Relaxed structures from a DFT study of gaseous YCl2(NCO); name: dichloro(isocyanato)yttrium

They can include metastable forms and fragments. An ion may have rearranged or come apart. Learned potentials proposed many of the starting structures.

The neutral form of YCl2(NCO) (1 C, 2 Cl, 1 N, 1 O and 1 Y atoms, singlet), relaxed in ωB97X-D3(BJ):
6
pbc="F F F"
Y 1.185 -0.261 -0.355
Cl 1.939 -2.581 -0.416
Cl 2.656 1.568 -1.019
O -3.033 0.669 0.928
C -1.938 0.427 0.6
N -0.809 0.178 0.261

The cation of YCl2(NCO) (1 C, 2 Cl, 1 N, 1 O and 1 Y atoms, charge +1, doublet), relaxed in ωB97X-D3(BJ):
6
pbc="F F F"
Y 0.788 -1.297 -0.929
Cl 2.293 -2.25 0.616
Cl 1.063 1.085 -1.394
O -1.93 1.707 1.113
C -1.388 0.845 0.582
N -0.826 -0.091 0.012

The anion of YCl2(NCO) (1 C, 2 Cl, 1 N, 1 O and 1 Y atoms, charge -1, doublet), relaxed in ωB97X-D3(BJ):
6
pbc="F F F"
Y 1.11 -0.188 -0.844
Cl 2.461 -2.127 -0.008
Cl 2.325 2.004 -0.902
O -3.041 0.239 1.072
C -1.967 0.104 0.586
N -0.888 -0.032 0.097

The neutral form of YCl(NCO) (1 C, 1 Cl, 1 N, 1 O and 1 Y atoms, doublet), relaxed in ωB97X-D3(BJ):
5
pbc="F F F"
Y -0.155 1.373 -1.107
Cl -2.174 2.623 -0.615
O 1.049 -2.288 1.212
C 0.777 -1.341 0.582
N 0.503 -0.367 -0.071

The cation of YCl(NCO) (1 C, 1 Cl, 1 N, 1 O and 1 Y atoms, charge +1, singlet), relaxed in ωB97X-D3(BJ):
5
pbc="F F F"
Y -0.112 1.429 -1.119
Cl -2.139 2.285 -0.295
O 0.957 -2.195 1.121
C 0.751 -1.257 0.487
N 0.543 -0.262 -0.194

The anion of YCl(NCO) (1 C, 1 Cl, 1 N, 1 O and 1 Y atoms, charge -1, singlet), relaxed in ωB97X-D3(BJ):
5
pbc="F F F"
Y -0.378 1.332 -0.903
Cl -2.216 3.025 -0.941
O 1.295 -2.424 1.149
C 0.866 -1.454 0.614
N 0.434 -0.479 0.08
